Relaxed point defects in CuLi3O2 (P42/mcm)

Each is one defect in a periodic cell, named by the atoms that it adds and removes. Nearby atoms may have rearranged, and its site needn't be the most stable one. Unless it was free, the lattice is the bulk crystal's, which may come from another functional.

Li in place of one O atom (Cu16Li49O31, charge -4, atomic moments summing to 0.6 μB), loosely relaxed in r2SCAN:
96
Lattice="0 0 -10.002 0 9.3964 -5.001 9.3964 0 -5.001" pbc="T T T"
Li 9.347 7.243 -18.787
Li 7.217 9.357 -18.775
O 5.992 8.026 -17.444
Li 7.014 4.735 -16.245
Li 4.721 7.109 -16.175
Li 7.074 7.064 -16.223
O 7.796 3.49 -14.997
Cu 9.366 4.599 -15.004
Cu 4.703 4.792 -15.036
O 6.044 6.04 -14.989
O 8.115 8.1 -14.964
O 3.402 7.598 -14.936
Li 7.001 4.721 -13.751
Li 7.009 2.309 -13.713
Li 2.276 6.886 -13.653
Li 9.374 7.039 -13.694
Li 4.684 7.062 -13.725
Li 7.038 7.074 -13.74
Li 9.269 2.52 -13.57
Li 2.487 9.045 -13.643
O 1.542 3.673 -12.641
Cu 4.734 0.002 -12.486
O 6 3.43 -12.483
Cu 0.048 4.744 -12.484
Cu 4.718 4.736 -12.496
Cu 9.354 4.754 -12.454
O 7.977 5.974 -12.491
O 5.976 8.071 -12.527
O 7.999 1.316 -12.4
O 3.467 6.072 -12.398
O 1.296 7.983 -12.4
Li 2.663 1.335 -11.642
Li 4.704 2.369 -11.324
Li 2.41 4.896 -11.331
Li 7.039 0.047 -11.202
Li 9.331 2.287 -11.193
Li 7.003 2.35 -11.202
Li 7.018 4.705 -11.238
Li 0.022 7.094 -11.236
Li 2.344 7.097 -11.167
Li 4.684 7.114 -11.226
Li 6.989 7.052 -11.218
Li 9.304 7.179 -11.155
Li 1.686 2.997 -10.916
Cu 4.253 0.27 -10.117
Cu 0.98 0.889 -10.037
O 6.073 1.276 -9.965
O 8.014 3.399 -9.972
O 3.286 3.491 -10.015
Cu 4.632 4.717 -10.005
Cu 9.324 4.658 -9.956
O 1.251 6.025 -10.016
O 5.952 5.981 -9.983
O 7.995 8.008 -9.97
O 3.369 8.102 -9.947
Li 4.677 2.297 -8.834
Li 7.013 2.334 -8.75
Li 2.232 4.656 -8.786
Li 7.026 0.049 -8.706
Li 7.023 4.676 -8.732
Li 2.296 7.013 -8.725
Li 7.01 7.015 -8.738
Li 4.659 7.067 -8.71
Li 2.339 2.215 -8.608
Cu 0.224 0.23 -7.921
O 3.346 5.917 -7.574
Cu 4.727 0.024 -7.509
O 7.889 1.3 -7.484
O 5.949 3.414 -7.545
Cu 4.665 4.687 -7.534
O 8.045 5.963 -7.463
O 1.265 3.447 -7.367
O 1.194 7.731 -7.425
O 3.466 1.353 -7.311
Li 2.276 0.034 -6.269
Li 6.822 2.348 -6.298
Li 4.623 2.395 -6.262
Li 2.321 4.588 -6.278
Li 7.266 0 -6.168
Li 2.303 2.343 -6.217
Li 2.303 6.69 -6.23
Li 8.852 2.278 -6.138
Li 2.3 8.629 -6.087
O 3.401 3.489 -5.106
Cu 4.707 0.006 -4.983
O 1.266 1.343 -5.02
O 6.004 1.321 -5.007
Cu 0 0.014 -4.916
O 1.247 5.903 -4.925
Li 4.802 2.5 -3.908
Li 2.436 4.734 -3.857
Li 2.39 0.085 -3.788
Li 2.368 2.448 -3.835
Li 0.01 2.261 -3.572
O 3.663 1.419 -3.062
Cu 0.422 0.266 -2.181

Cu in place of one O atom (Cu17Li48O31, charge -1), loosely relaxed in r2SCAN:
96
Lattice="0 0 -10.002 0 9.3964 -5.001 9.3964 0 -5.001" pbc="T T T"
Li 9.382 7.035 -18.734
O 8.094 6 -17.453
Li 7.069 4.729 -16.212
Li 7.046 7.07 -16.248
O 7.762 3.454 -15.006
Cu 4.747 4.705 -15.002
O 5.985 6.066 -15.005
O 3.444 8.059 -15.005
O 8.091 8.096 -15.006
Cu 4.728 9.372 -15.005
Li 6.861 2.34 -13.779
Li 7.07 4.729 -13.797
Li 4.705 7.046 -13.754
Li 2.339 7.066 -13.755
Li 7.049 7.069 -13.762
Li 2.405 9.34 -13.706
Li 8.942 2.584 -13.582
O 8.091 5.999 -12.552
O 8.034 1.316 -12.49
O 5.963 3.374 -12.459
Cu 0.035 4.739 -12.498
Cu 4.689 4.702 -12.494
O 3.404 6.031 -12.497
O 1.324 8.115 -12.465
O 6.004 8.092 -12.505
Li 2.453 2.625 -11.487
Li 7.083 0.011 -11.263
Li 7.072 4.683 -11.265
Li 7.03 7.023 -11.265
Li 9.373 7.033 -11.274
Li 4.748 2.296 -11.227
Li 7.051 2.348 -11.237
Li 2.356 4.854 -11.23
Li 0.005 7.007 -11.202
Li 4.689 7.04 -11.25
Li 2.333 7.096 -11.236
Li 7.077 9.369 -11.234
O 6.047 1.263 -10.002
Cu 1.052 1.762 -9.989
O 3.586 3.294 -10.001
O 8.098 3.391 -10.002
Cu 0.446 4.166 -9.995
Cu 4.765 4.671 -10.001
O 6.004 6.013 -10.002
O 1.289 6.065 -10.002
O 8.022 8.014 -10.002
O 3.388 8.082 -10.007
Cu 0.007 9.379 -10.003
Cu 4.673 9.365 -10.003
Li 4.747 2.295 -8.776
Li 7.049 2.35 -8.767
Li 2.349 4.862 -8.769
Li 0.014 7.012 -8.799
Li 4.698 7.043 -8.756
Li 2.344 7.095 -8.773
Li 7.077 9.365 -8.773
Li 7.08 0.011 -8.744
Li 7.071 4.682 -8.738
Li 7.037 7.021 -8.741
Li 2.459 2.637 -8.503
Cu 0.046 0.085 -7.598
O 1.317 8.112 -7.556
Cu 4.708 0.009 -7.494
O 3.399 1.322 -7.466
O 8.03 1.318 -7.514
O 5.962 3.38 -7.543
Cu 0.034 4.74 -7.502
Cu 4.686 4.707 -7.51
O 3.403 6.037 -7.507
O 6.004 8.092 -7.505
O 1.346 3.498 -7.198
Li 8.953 2.576 -6.414
Li 2.336 0.008 -6.252
Li 4.644 2.353 -6.258
Li 4.699 7.044 -6.251
Li 2.332 7.071 -6.253
Li 2.403 9.345 -6.305
Li 2.36 2.348 -6.166
Li 6.864 2.34 -6.231
Li 0.036 2.356 -6.204
Li 2.402 4.738 -6.2
O 1.319 1.274 -5.001
O 5.952 1.256 -5.002
O 3.468 3.375 -4.997
Cu 0.009 4.709 -5
O 1.322 6.019 -5
Cu 0.1 9.187 -5.01
Li 2.332 0.005 -3.757
Li 2.358 2.346 -3.827
Li 0.031 2.358 -3.795
Li 2.395 4.732 -3.794
Li 4.642 2.352 -3.74
O 1.342 3.49 -2.784
Cu 4.707 0.007 -2.51
O 3.396 1.319 -2.534
Cu 0.04 0.084 -2.412

Cu in place of one O atom (Cu17Li48O31, charge -3), loosely relaxed in r2SCAN:
96
Lattice="0 0 -10.002 0 9.3964 -5.001 9.3964 0 -5.001" pbc="T T T"
Li 9.394 7.047 -18.655
Li 7.15 9.358 -18.744
O 8.089 5.969 -17.437
Li 4.715 7.065 -16.254
Li 7.08 4.723 -16.218
Li 7.08 7.077 -16.24
O 7.662 3.426 -15
Cu 4.788 4.721 -15.007
O 6.007 6.096 -15.005
O 3.447 8.065 -15.007
O 8.116 8.126 -15.002
Cu 4.713 9.389 -15.002
Li 7.074 4.722 -13.785
Li 2.481 4.812 -13.837
Li 4.717 7.068 -13.757
Li 7.077 7.079 -13.768
Li 6.792 2.317 -13.739
Li 2.323 7.093 -13.725
Li 2.424 9.336 -13.674
Li 8.825 2.505 -13.613
O 8.077 5.973 -12.569
Cu 4.762 0.015 -12.523
Cu 0.072 4.735 -12.475
Cu 4.71 4.742 -12.497
O 3.458 6.074 -12.517
O 6.016 8.066 -12.512
O 7.865 1.324 -12.443
O 5.95 3.413 -12.44
O 1.31 8.003 -12.361
Li 2.253 2.504 -11.559
Li 9.387 7.058 -11.354
Li 7.11 0.034 -11.268
Li 2.375 4.738 -11.263
Li 7.092 4.678 -11.265
Li 7.023 6.992 -11.275
Li 4.694 7.052 -11.255
Li 2.289 9.359 -11.266
Li 7.148 9.359 -11.257
Li 4.654 2.331 -11.241
Li 6.99 2.367 -11.211
Li 0.063 7.037 -11.201
Li 2.36 7.013 -11.218
O 5.977 1.312 -9.991
Cu 0.94 1.612 -10.007
O 3.493 3.333 -9.999
O 8.097 3.417 -9.997
Cu 0.454 4.062 -10.006
Cu 4.732 4.667 -10.002
O 1.307 5.971 -10.008
O 6.003 5.984 -10.003
O 7.98 7.941 -10.004
O 3.405 8.034 -10.003
Cu 4.66 9.346 -10.002
Li 4.665 2.329 -8.764
Li 6.999 2.367 -8.78
Li 2.369 4.743 -8.761
Li 0.058 7.034 -8.808
Li 2.359 7.013 -8.791
Li 7.106 0.036 -8.728
Li 7.091 4.674 -8.737
Li 7.029 6.99 -8.732
Li 4.698 7.053 -8.75
Li 2.284 9.366 -8.728
Li 2.268 2.509 -8.465
Cu 0.244 0.369 -7.823
O 5.948 3.415 -7.559
O 1.298 7.996 -7.649
Cu 4.75 0.011 -7.481
O 7.858 1.319 -7.544
Cu 0.058 4.743 -7.526
Cu 4.704 4.74 -7.511
O 3.449 6.069 -7.494
O 6.017 8.06 -7.494
O 3.469 1.341 -7.442
O 1.451 3.619 -7.157
Li 8.793 2.495 -6.356
Li 6.778 2.319 -6.259
Li 4.629 2.366 -6.253
Li 2.317 7.092 -6.286
Li 2.437 9.338 -6.334
Li 0.032 2.373 -6.242
Li 2.373 2.364 -6.172
Li 2.468 4.801 -6.186
Cu 0.015 0.027 -4.997
O 1.334 1.306 -5.001
O 5.902 1.262 -5
O 3.516 3.39 -5.011
Cu 0.036 4.724 -5
O 1.363 6.029 -5.003
Cu 0.094 9.029 -4.992
Li 2.385 2.371 -3.842
Li 4.64 2.369 -3.753
Li 0.05 2.38 -3.734
O 1.488 3.641 -2.853
O 3.473 1.338 -2.565
Cu 0.258 0.39 -2.166

Cu in place of one O atom (Cu17Li48O31, charge -2, atomic moments summing to 0.6 μB), loosely relaxed in r2SCAN:
96
Lattice="0 0 -10.002 0 9.3964 -5.001 9.3964 0 -5.001" pbc="T T T"
Li 7.097 9.357 -18.758
Li 9.384 7.034 -18.703
O 8.094 5.984 -17.443
Li 4.709 7.057 -16.254
Li 7.085 4.724 -16.212
Li 7.065 7.074 -16.243
O 7.714 3.429 -15.001
Cu 4.775 4.715 -15.007
O 5.999 6.081 -15.004
O 3.444 8.065 -15.007
O 8.103 8.112 -15.001
Cu 4.714 9.388 -15.003
Li 6.831 2.328 -13.753
Li 7.08 4.721 -13.79
Li 2.447 4.785 -13.825
Li 4.711 7.059 -13.756
Li 7.064 7.074 -13.763
Li 2.335 7.088 -13.742
Li 2.389 9.351 -13.682
Li 8.897 2.518 -13.61
O 8.086 5.986 -12.56
Cu 4.728 0.01 -12.516
O 7.952 1.319 -12.462
Cu 0.058 4.738 -12.485
Cu 4.703 4.724 -12.497
O 3.436 6.057 -12.508
O 6.008 8.082 -12.507
O 5.957 3.394 -12.447
O 1.32 8.07 -12.41
Li 2.35 2.567 -11.523
Li 7.096 0.024 -11.264
Li 7.087 4.681 -11.265
Li 2.373 4.793 -11.26
Li 4.691 7.047 -11.253
Li 7.024 7.005 -11.27
Li 9.379 7.041 -11.306
Li 2.319 9.388 -11.253
Li 4.696 2.316 -11.237
Li 7.022 2.358 -11.221
Li 0.037 7.035 -11.206
Li 2.346 7.054 -11.226
Li 7.096 9.361 -11.242
O 6.011 1.289 -9.995
Cu 1.002 1.656 -10.011
O 3.529 3.323 -10.001
O 8.102 3.405 -9.998
Cu 0.467 4.102 -10.005
Cu 4.75 4.668 -10.003
O 1.296 6.016 -10.005
O 6.004 5.994 -10.002
O 7.992 7.977 -10.001
O 3.395 8.058 -10.004
Cu 4.667 9.356 -10.003
Li 4.7 2.315 -8.769
Li 7.026 2.358 -8.774
Li 2.372 4.795 -8.764
Li 0.037 7.035 -8.798
Li 4.695 7.048 -8.751
Li 2.349 7.053 -8.782
Li 7.094 0.023 -8.731
Li 7.085 4.677 -8.737
Li 7.03 7.001 -8.733
Li 2.317 9.391 -8.748
Li 2.351 2.567 -8.492
Cu 0.099 0.173 -7.667
O 5.953 3.396 -7.553
O 1.311 8.068 -7.603
Cu 4.722 0.01 -7.489
O 3.43 1.33 -7.452
O 7.948 1.319 -7.528
Cu 0.047 4.741 -7.519
Cu 4.698 4.724 -7.511
O 3.429 6.054 -7.502
O 6.008 8.076 -7.498
O 1.407 3.57 -7.172
Li 8.869 2.517 -6.368
Li 4.636 2.357 -6.258
Li 2.329 7.089 -6.268
Li 2.399 9.354 -6.325
Li 6.818 2.33 -6.244
Li 0.039 2.37 -6.222
Li 2.37 2.364 -6.168
Li 2.439 4.778 -6.196
Cu 0.01 0.009 -4.995
O 1.329 1.294 -4.999
O 5.933 1.254 -4.999
O 3.505 3.385 -5.01
Cu 0.028 4.717 -5
O 1.342 6.032 -5.003
Cu 0.085 9.117 -4.995
Li 0.052 2.377 -3.761
Li 2.381 2.368 -3.841
Li 4.646 2.36 -3.75
O 1.434 3.587 -2.836
O 3.437 1.331 -2.556
Cu 0.106 0.185 -2.319

Cu in place of one O atom (Cu17Li48O31, charge -4, atomic moments summing to 0.6 μB), loosely relaxed in r2SCAN:
96
Lattice="0 0 -10.002 0 9.3964 -5.001 9.3964 0 -5.001" pbc="T T T"
Li 9.394 7.057 -18.682
Li 7.153 9.363 -18.741
O 6.019 8.058 -17.491
O 8.09 5.96 -17.432
Li 2.461 9.372 -16.298
Li 7.087 4.718 -16.217
Li 4.724 7.068 -16.245
Li 7.087 7.078 -16.239
O 7.621 3.42 -14.999
Cu 4.801 4.731 -15.007
O 6.034 6.091 -15.003
O 3.478 7.97 -15.006
O 8.12 8.118 -15.001
Li 7.077 4.719 -13.787
Li 2.488 4.824 -13.839
Li 4.724 7.07 -13.764
Li 7.084 7.081 -13.765
Li 6.777 2.318 -13.724
Li 8.799 2.413 -13.704
Li 2.328 7.094 -13.729
Li 2.452 9.363 -13.712
O 8.078 5.962 -12.573
Cu 4.76 0.018 -12.523
Cu 0.075 4.715 -12.458
Cu 4.71 4.748 -12.49
O 3.463 6.083 -12.513
O 6.018 8.065 -12.514
O 7.849 1.326 -12.428
O 5.939 3.414 -12.431
O 1.311 7.994 -12.367
Li 2.274 2.491 -11.557
Li 7.085 0.046 -11.251
Li 2.386 4.741 -11.26
Li 7.099 4.679 -11.265
Li 7.026 6.983 -11.284
Li 4.698 7.065 -11.257
Li 2.291 9.376 -11.275
Li 7.148 9.367 -11.261
Li 4.617 2.315 -11.219
Li 6.976 2.373 -11.207
Li 0.067 7.032 -11.206
Li 2.361 7.017 -11.218
Cu 4.648 0.023 -10.001
O 5.992 1.302 -9.995
Cu 1.03 1.563 -10.009
O 3.513 3.43 -9.995
O 8.089 3.422 -9.998
Cu 0.465 4.029 -10.011
Cu 4.757 4.718 -10.003
O 1.305 5.981 -10.011
O 6.022 6 -10.002
O 7.972 7.874 -9.999
O 3.401 8.035 -10.003
Cu 9.376 9.096 -10.005
Cu 4.654 9.348 -10
Li 4.63 2.316 -8.779
Li 6.983 2.372 -8.789
Li 2.379 4.741 -8.77
Li 0.063 7.027 -8.806
Li 2.359 7.014 -8.794
Li 7.08 0.047 -8.743
Li 7.099 4.677 -8.736
Li 7.028 6.98 -8.717
Li 4.697 7.066 -8.747
Li 2.283 9.381 -8.716
Li 2.294 2.489 -8.465
Cu 0.258 0.345 -7.813
O 7.831 1.324 -7.56
O 5.937 3.421 -7.569
O 1.299 7.985 -7.647
Cu 4.752 0.015 -7.478
Cu 0.062 4.721 -7.547
Cu 4.703 4.749 -7.517
O 3.451 6.077 -7.502
O 3.483 1.348 -7.353
O 1.482 3.625 -7.164
Li 6.761 2.324 -6.275
Li 0.021 2.369 -6.275
Li 8.764 2.395 -6.266
Li 0 7.065 -6.333
Li 2.326 7.095 -6.285
Li 2.372 2.378 -6.157
Li 4.63 2.385 -6.236
Li 2.473 4.813 -6.188
Cu 0.012 0.031 -4.994
O 1.318 1.322 -5
O 5.896 1.265 -4.999
O 3.517 3.415 -5.008
Cu 0.038 4.716 -5.001
O 1.361 6.024 -5.006
Li 2.381 2.385 -3.852
Li 4.639 2.387 -3.763
Li 0.035 2.376 -3.704
O 1.52 3.654 -2.846
O 3.482 1.342 -2.645
Cu 0.267 0.368 -2.173

One interstitial Li atom (Cu32Li97O64, charge +1), relaxed in r2SCAN:
193
Lattice="-9.3964 -9.3964 0 9.3964 -9.3964 0 0 -9.3964 10.002" pbc="T T T"
O -1.298 -15.411 0.007
Cu 0.007 -14.1 0.01
O -3.395 -12.793 0.003
O 1.318 -12.796 0.008
O 5.976 -12.811 0.001
O -5.99 -10.712 0.007
O -1.3 -10.699 0.002
O 8.113 -10.674 -0.001
Cu -9.356 -9.38 0
Cu 0.011 -9.396 0.001
O -7.978 -8.118 0.012
O -3.38 -8.106 0.009
O 1.313 -8.092 0
O 6.002 -8.092 -0.001
O -5.974 -6.118 0.009
O -1.298 -6.007 -0.001
Cu -4.714 -4.738 0.001
Cu 0.005 -4.703 0.001
Cu 4.699 -4.708 0.001
O 1.31 -3.4 0.001
Li -6.101 -7.994 0.27
Li 4.698 -11.743 1.243
Li 7.044 -11.741 1.243
Li 2.355 -9.384 1.248
Li 7.045 -9.394 1.243
Li 2.356 -7.052 1.249
Li 4.688 -7.053 1.248
Li -2.381 -16.444 1.251
Li -0.096 -16.428 1.288
Li -2.358 -14.087 1.258
Li 2.333 -13.994 1.291
Li -7.047 -11.8 1.257
Li -4.7 -11.786 1.27
Li -2.361 -11.732 1.251
Li -0.006 -11.736 1.258
Li 2.352 -11.711 1.252
Li -7.156 -9.552 1.329
Li -2.309 -9.394 1.27
Li -2.293 -7.047 1.257
Li 0.028 -7.048 1.25
Li -4.542 -6.939 1.329
Li -2.339 -4.689 1.25
Li 2.35 -4.725 1.251
Li -0.008 -2.359 1.25
Li 2.195 -16.286 1.386
O 3.369 -17.463 2.324
Cu -0.019 -18.801 2.51
O -1.31 -17.488 2.497
O -3.396 -15.402 2.502
Cu -4.702 -14.105 2.505
Cu -0.036 -14.058 2.522
Cu 4.707 -14.076 2.51
O -6.006 -12.801 2.508
O -1.331 -12.763 2.499
O 3.395 -12.783 2.498
O 8.091 -12.789 2.493
O -8.115 -10.729 2.516
O -3.416 -10.678 2.502
O 1.308 -10.697 2.502
O 6.005 -10.702 2.494
Cu -4.719 -9.375 2.461
Cu 0.01 -9.392 2.505
Cu 4.7 -9.398 2.498
O -1.293 -8.089 2.508
O 3.397 -8.094 2.498
O -3.365 -5.978 2.516
O 1.31 -6.008 2.499
Cu 0.003 -4.7 2.5
O 1.262 -15.354 2.583
Li -4.699 -16.449 3.741
Li -7.049 -14.107 3.749
Li 7.045 -11.744 3.747
Li 2.355 -9.396 3.741
Li 2.355 -7.054 3.744
Li 0.012 -7.045 3.749
Li -0.008 -21.156 3.758
Li -2.359 -18.793 3.751
Li 2.327 -18.824 3.782
Li -2.353 -16.44 3.753
Li -0.011 -16.437 3.78
Li 2.355 -16.45 3.763
Li 4.729 -16.421 3.781
Li -2.361 -14.087 3.758
Li 2.344 -14.083 3.781
Li 7.063 -14.087 3.758
Li -7.05 -11.766 3.76
Li -4.707 -11.74 3.754
Li -2.363 -11.732 3.756
Li -0.008 -11.732 3.758
Li 2.345 -11.741 3.753
Li 4.699 -11.734 3.752
Li -2.354 -9.388 3.753
Li -2.329 -7.045 3.76
O -1.306 -20.094 4.999
Cu 0.001 -18.794 5.004
O -3.395 -17.488 5.004
O 1.316 -17.499 4.991
O 5.998 -17.485 4.994
O -5.996 -15.404 4.998
O -1.306 -15.399 5.004
O 3.405 -15.41 4.99
Cu -4.7 -14.093 5
Cu -0.006 -14.088 5.015
Cu 4.7 -14.094 5.004
O -8.088 -12.794 5.009
O -3.401 -12.784 5.007
O 1.306 -12.788 5.006
O 6 -12.788 5
O -6.006 -10.696 4.993
O -1.31 -10.693 5.005
O 3.394 -10.699 5.002
Cu -4.707 -9.388 4.982
Cu -0.002 -9.394 5
Cu 4.698 -9.395 4.998
O 1.31 -8.098 5
O -1.301 -6.006 5.007
Cu 0.001 -4.699 4.998
Li -2.35 -21.139 6.25
Li -2.346 -18.789 6.244
Li -7.045 -16.445 6.224
Li -4.688 -16.439 6.222
Li -2.341 -16.444 6.249
Li -7.046 -14.089 6.237
Li 2.351 -11.751 6.249
Li 4.696 -11.748 6.244
Li 2.346 -9.405 6.222
Li -0.004 -7.048 6.237
Li 0.001 -21.139 6.253
Li 2.351 -21.141 6.255
Li 2.356 -18.793 6.261
Li 4.7 -16.451 6.261
Li 0.006 -16.441 6.26
Li 2.355 -16.448 6.251
Li 7.048 -16.443 6.255
Li -2.343 -14.091 6.252
Li 2.347 -14.099 6.26
Li 7.045 -14.094 6.253
Li -0.002 -11.751 6.252
Li -4.694 -11.741 6.252
Li -2.349 -11.744 6.256
Li -2.353 -9.399 6.252
Cu -0.014 -23.476 7.497
O -1.313 -22.177 7.508
O 3.395 -22.191 7.509
O -3.395 -20.095 7.505
O 1.31 -20.098 7.504
Cu -4.695 -18.795 7.496
Cu 0.013 -18.792 7.5
Cu 4.701 -18.795 7.498
O -6.003 -17.489 7.541
O -1.294 -17.489 7.498
O 3.398 -17.492 7.497
O 8.098 -17.489 7.51
O -8.108 -15.382 7.467
O -3.384 -15.394 7.499
O 1.31 -15.403 7.498
O 6.005 -15.404 7.504
Cu -4.697 -14.094 7.499
Cu 0.002 -14.097 7.506
Cu 4.698 -14.107 7.5
O -1.306 -12.789 7.512
O 3.395 -12.8 7.499
O -3.391 -10.702 7.505
O 1.301 -10.71 7.499
Cu 0 -9.397 7.499
Li -7.101 -16.391 8.625
Li -0.035 -25.823 8.734
Li 2.333 -23.455 8.734
Li -4.695 -21.193 8.731
Li -7.071 -18.88 8.674
Li -2.297 -18.797 8.731
Li 2.356 -16.451 8.748
Li -4.612 -16.419 8.674
Li -2.353 -23.491 8.751
Li -2.351 -21.141 8.756
Li 0 -21.137 8.751
Li 2.353 -21.131 8.754
Li 4.696 -21.143 8.755
Li 2.356 -18.79 8.753
Li 7.049 -18.791 8.754
Li 4.695 -16.45 8.753
Li -2.317 -16.446 8.751
Li 0.02 -16.444 8.752
Li 7.036 -16.448 8.754
Li -2.345 -14.093 8.754
Li 2.351 -14.115 8.752
Li 2.35 -11.778 8.751
Li -2.351 -11.744 8.759
Li -0.002 -11.75 8.754
O 3.394 -20.096 10
Cu -4.555 -18.936 9.968
Cu 4.699 -18.793 10
O 3.394 -15.407 10

One Li vacancy (Cu32Li95O64, charge -1), relaxed in r2SCAN:
191
Lattice="-9.3964 -9.3964 0 9.3964 -9.3964 0 0 -9.3964 10.002" pbc="T T T"
O 3.352 -15.397 0.001
Cu -0.011 -14.08 0.013
Cu 4.674 -14.102 0.007
O 1.311 -12.784 0.015
O 5.991 -12.802 0.003
O 3.405 -10.69 0.001
O 8.085 -10.707 0.014
Cu -9.387 -9.411 0.013
Cu 0.005 -9.394 0
Cu 4.721 -9.39 0.007
O 1.314 -8.091 0.002
O 6.044 -8.094 0.002
O -1.315 -6.006 0.002
Cu -0.007 -4.703 -0.001
Li -2.359 -14.104 1.207
Li -7.043 -11.746 1.246
Li -4.698 -11.746 1.245
Li -2.354 -11.746 1.247
Li -7.039 -9.39 1.207
Li -2.359 -9.393 1.25
Li 2.359 -4.703 1.249
Li -2.039 -16.444 1.25
Li 2.04 -16.443 1.25
Li 2.357 -14.102 1.294
Li 0 -11.749 1.251
Li 2.354 -11.745 1.254
Li 4.698 -11.746 1.256
Li 7.043 -11.746 1.254
Li 2.359 -9.393 1.252
Li 7.038 -9.389 1.294
Li -4.843 -7.048 1.251
Li -2.394 -7.048 1.251
Li 0 -7.048 1.251
Li 2.394 -7.047 1.25
Li 4.844 -7.048 1.251
Li -2.36 -4.703 1.252
Li 0 -2.346 1.25
Cu -0.011 -18.808 2.488
O 3.352 -17.491 2.501
O -3.352 -15.397 2.5
Cu -4.675 -14.101 2.495
Cu 0.011 -14.081 2.487
Cu 4.699 -14.085 2.51
O -5.992 -12.801 2.499
O -1.311 -12.784 2.488
O 3.414 -12.76 2.51
O 8.09 -12.798 2.503
O -8.085 -10.708 2.487
O -3.405 -10.691 2.499
O 1.306 -10.694 2.503
O 5.982 -10.731 2.51
Cu -4.722 -9.391 2.495
Cu -0.007 -9.393 2.502
Cu 4.696 -9.408 2.51
O -1.315 -8.09 2.5
O 3.405 -8.094 2.514
O -3.406 -6.002 2.514
O 1.315 -6.006 2.5
Cu 0.006 -4.703 2.502
O -1.394 -17.611 2.613
O 1.395 -15.277 2.613
Li 0 -16.444 3.553
Li 0.005 -21.131 3.75
Li 2.331 -18.775 3.728
Li -4.694 -16.445 3.747
Li 4.692 -16.443 3.747
Li -2.331 -14.112 3.728
Li -2.353 -11.753 3.743
Li -7.045 -11.741 3.743
Li -4.699 -11.746 3.747
Li -2.37 -18.816 3.776
Li -2.355 -16.474 3.773
Li 2.354 -16.415 3.773
Li -7.039 -14.091 3.751
Li 2.369 -14.072 3.776
Li 7.05 -14.093 3.755
Li -0.007 -11.757 3.751
Li 2.346 -11.744 3.753
Li 4.698 -11.746 3.752
Li 7.05 -11.749 3.753
Li -2.359 -9.401 3.752
Li 2.345 -9.399 3.755
Li -2.352 -7.048 3.753
Li -0.001 -7.048 3.766
Li 2.351 -7.049 3.753
O -1.304 -20.103 5.01
Cu 0 -18.791 4.99
O -3.414 -17.486 5.035
O 1.319 -17.496 5.002
O -6.001 -15.395 4.995
O -1.321 -15.391 5.001
O 3.413 -15.401 5.034
Cu -9.392 -14.097 5.006
Cu -4.695 -14.094 4.998
Cu -0.001 -14.097 4.991
Cu 4.708 -14.093 5.008
O -8.087 -12.79 4.998
O -3.398 -12.783 5.002
O 1.302 -12.785 5.012
O 6.008 -12.788 5.005
O -5.999 -10.709 5
O -1.31 -10.702 4.997
O 3.388 -10.703 5.003
Cu -4.702 -9.398 4.998
Cu -0.006 -9.394 5.006
Cu 4.687 -9.399 5.008
O -3.396 -8.096 4.997
O 1.303 -8.092 5.004
O -1.304 -6.002 5.002
Li 2.347 -18.795 6.239
Li -7.048 -16.437 6.246
Li 0 -16.444 6.192
Li 7.047 -16.448 6.247
Li -2.347 -14.092 6.239
Li -2.345 -21.141 6.251
Li -0.003 -21.142 6.251
Li 2.349 -21.141 6.251
Li -2.345 -18.793 6.253
Li -4.698 -16.439 6.252
Li -2.349 -16.437 6.256
Li 2.348 -16.449 6.256
Li 4.698 -16.449 6.251
Li -7.05 -14.092 6.265
Li 2.344 -14.095 6.253
Li 7.052 -14.094 6.25
Li -4.698 -11.746 6.252
Li -2.35 -11.745 6.252
Li 0.002 -11.746 6.252
Li 2.344 -11.745 6.251
Li 4.698 -11.746 6.252
Li -2.347 -9.398 6.265
Li 2.344 -9.396 6.25
Li 0 -7.047 6.31
Cu 0 -23.493 7.512
O -1.304 -22.181 7.491
O 3.397 -22.179 7.502
O -3.388 -20.1 7.499
O 1.31 -20.099 7.506
Cu -4.687 -18.796 7.495
Cu 0.005 -18.79 7.496
Cu 4.701 -18.794 7.505
O -5.983 -17.486 7.468
O -1.304 -17.489 7.501
O 3.395 -17.492 7.507
O 8.076 -17.495 7.502
O -8.077 -15.393 7.501
O -3.396 -15.396 7.508
O 1.303 -15.4 7.5
O 5.982 -15.401 7.469
Cu -4.702 -14.094 7.505
Cu -0.006 -14.098 7.496
Cu 4.686 -14.092 7.495
O -1.311 -12.789 7.506
O 3.387 -12.788 7.499
O -3.398 -10.709 7.503
O 1.303 -10.706 7.492
Cu -0.001 -9.394 7.513
Li -2.37 -23.468 8.727
Li -2.347 -21.141 8.75
Li -7.027 -18.816 8.727
Li -2.345 -18.796 8.748
Li -7.042 -16.474 8.73
Li -0.001 -16.444 8.738
Li 7.041 -16.415 8.73
Li 2.344 -14.093 8.748
Li 2.33 -23.509 8.775
Li 0.005 -21.153 8.753
Li -4.699 -21.142 8.751
Li 2.352 -21.149 8.761
Li 4.697 -21.142 8.756
Li 2.358 -18.798 8.752
Li 7.065 -18.775 8.775
Li -4.704 -16.446 8.756
Li -2.352 -16.446 8.751
Li 2.35 -16.445 8.751
Li 4.702 -16.442 8.756
Li -2.359 -14.091 8.752
Li -2.353 -11.74 8.761
Li -0.007 -11.734 8.753
Li 2.345 -11.749 8.75
Li -0.001 -25.841 8.947
O -1.395 -24.674 9.889
O -8.002 -17.612 9.891
O -3.416 -22.157 9.993
O -5.982 -20.128 9.993
O -1.307 -20.091 9.999
Cu -4.696 -18.804 9.994
O -3.406 -17.491 9.99
O 3.405 -15.398 9.988
Cu 4.696 -14.085 9.993
O 1.305 -12.798 10
